Relaxed structures: I41/amd HfSiO4(101) on F-43m ZnSe(110)

3 cells of HfSiO4(101) on 4 of ZnSe(110), with [1-1-1] along [001]; the film is strained by +4.0% and −0.6% in the plane and −1.4% along its normal. The learned potential PET-MAD placed the film on the substrate, for up to three pairs of terminations. DFT then relaxed up to 6 Å on each side of the interface, with the rest of the substrate held and the rest of the film rigid, and the same atoms of each slab alone.

The strained slab of I41/amd HfSiO4(101) alone (30 Hf, 120 O and 30 Si atoms), relaxed in r2SCAN+rVV10:
180
Lattice="0 5.6447 0 -15.9657 0 0 0 0 33.6" pbc="T T F"
O -6.685 0.322 6.644
O -4.573 1.816 6.645
O -12.007 2.204 6.644
O -9.894 3.698 6.645
O -1.364 4.084 6.644
O -15.216 5.579 6.646
Hf -13.787 1.317 6.837
Hf -3.143 3.198 6.837
Hf -8.465 5.08 6.837
O -1.965 1.532 7.088
O -7.287 3.413 7.088
O -12.609 5.295 7.088
Si -5.27 0.561 7.383
Si -10.591 2.442 7.383
Si -15.914 4.324 7.383
O -9.616 1.065 7.461
O -14.938 2.946 7.461
O -4.295 4.827 7.461
Si -1.999 1.581 8.667
Si -7.321 3.463 8.666
Si -12.642 5.344 8.667
O -13.612 1.071 8.832
O -2.968 2.953 8.832
O -8.29 4.835 8.832
O -5.385 0.721 9.043
O -10.706 2.603 9.043
O -0.062 4.484 9.043
O -2.565 0.285 9.459
O -0.587 1.68 9.457
O -7.887 2.167 9.459
O -5.909 3.561 9.457
O -13.209 4.049 9.459
O -11.231 5.443 9.457
Hf -9.433 0.804 9.768
Hf -14.755 2.685 9.768
Hf -4.111 4.567 9.768
Hf -6.131 1.777 10.787
Hf -11.453 3.659 10.787
Hf -0.809 5.54 10.787
O -7.652 0.376 11.137
O -14.944 0.856 11.137
O -12.974 2.258 11.137
O -4.3 2.738 11.137
O -2.33 4.139 11.136
O -9.622 4.62 11.137
O -10.171 1.846 11.392
O -15.493 3.727 11.392
O -4.849 5.609 11.392
Si -13.508 0.922 11.899
O -1.905 1.469 11.898
Si -2.864 2.803 11.899
O -7.227 3.351 11.898
Si -8.186 4.685 11.899
O -12.549 5.232 11.898
Si -4.958 0.122 13.005
O -5.915 1.458 13.006
Si -10.28 2.004 13.005
O -11.237 3.339 13.006
Si -15.602 3.886 13.005
O -0.593 5.221 13.006
O -13.629 1.091 13.504
O -2.986 2.973 13.504
O -8.307 4.854 13.504
O -3.531 0.18 13.793
O -10.814 0.689 13.804
O -8.853 2.062 13.793
O -0.17 2.571 13.804
O -14.175 3.943 13.793
O -5.492 4.452 13.804
Hf -1.675 1.125 14.094
Hf -6.997 3.007 14.094
Hf -12.319 4.888 14.094
Hf -9.06 0.277 15.159
Hf -14.382 2.158 15.159
Hf -3.738 4.04 15.159
O -15.888 0.713 15.45
O -7.202 1.217 15.459
O -5.245 2.595 15.45
O -12.524 3.099 15.459
O -10.566 4.477 15.45
O -1.88 4.981 15.459
O -13.072 0.308 15.75
O -2.428 2.189 15.75
O -7.75 4.071 15.75
Si -5.777 1.278 16.248
O -10.14 1.826 16.247
Si -11.099 3.16 16.248
O -15.462 3.708 16.247
Si -0.455 5.042 16.248
O -4.818 5.589 16.247
Si -13.193 0.479 17.354
O -14.15 1.814 17.355
Si -2.549 2.361 17.354
O -3.506 3.696 17.355
Si -7.871 4.242 17.354
O -8.828 5.577 17.355
O -5.899 1.448 17.853
O -11.221 3.33 17.853
O -0.577 5.211 17.853
O -11.766 0.537 18.142
O -1.123 2.418 18.142
O -6.444 4.3 18.142
O -3.083 1.046 18.152
O -8.405 2.927 18.152
O -13.727 4.809 18.152
Hf -9.91 1.482 18.443
Hf -15.232 3.363 18.443
Hf -4.588 5.245 18.443
Hf -1.329 0.633 19.507
Hf -6.651 2.515 19.507
Hf -11.973 4.396 19.507
O -8.158 1.07 19.799
O -15.437 1.574 19.808
O -13.479 2.952 19.799
O -4.793 3.456 19.808
O -2.836 4.833 19.799
O -10.115 5.337 19.808
O -5.341 0.664 20.099
O -10.663 2.546 20.099
O -0.019 4.427 20.099
O -13.053 0.301 20.596
Si -14.012 1.635 20.597
O -2.41 2.183 20.596
Si -3.368 3.517 20.597
O -7.731 4.064 20.596
Si -8.69 5.398 20.597
O -1.097 0.289 21.704
Si -5.462 0.836 21.703
O -6.419 2.171 21.704
Si -10.784 2.717 21.703
O -11.741 4.053 21.704
Si -0.14 4.599 21.703
O -14.134 1.805 22.201
O -3.49 3.686 22.201
O -8.812 5.568 22.201
O -4.026 0.9 22.461
O -11.321 1.384 22.463
O -9.348 2.782 22.461
O -0.677 3.265 22.463
O -14.669 4.664 22.461
O -5.999 5.147 22.463
Hf -2.202 1.869 22.819
Hf -7.524 3.751 22.819
Hf -12.846 5.632 22.819
Hf -9.54 0.955 23.838
Hf -14.861 2.836 23.838
Hf -4.218 4.718 23.838
O -0.451 1.483 24.15
O -5.772 3.365 24.15
O -11.094 5.246 24.15
O -2.425 0.088 24.153
O -7.747 1.969 24.153
O -13.069 3.851 24.153
O -13.597 1.048 24.551
O -2.953 2.93 24.551
O -8.275 4.812 24.551
O -5.364 0.696 24.765
O -10.686 2.578 24.765
O -0.042 4.459 24.765
Si -1.012 0.185 24.942
Si -6.334 2.066 24.942
Si -11.656 3.948 24.942
O -9.356 0.697 26.144
O -14.678 2.579 26.144
O -4.035 4.46 26.144
Si -13.702 1.2 26.219
Si -3.058 3.082 26.219
Si -8.38 4.963 26.219
O -1.042 0.235 26.52
O -6.364 2.117 26.52
O -11.686 3.999 26.52
Hf -5.187 0.448 26.76
Hf -10.509 2.33 26.76
Hf -15.831 4.212 26.76
O -12.284 1.438 26.946
O -3.752 1.822 26.945
O -1.641 3.32 26.946
O -9.074 3.704 26.945
O -6.963 5.201 26.946
O -14.396 5.585 26.945
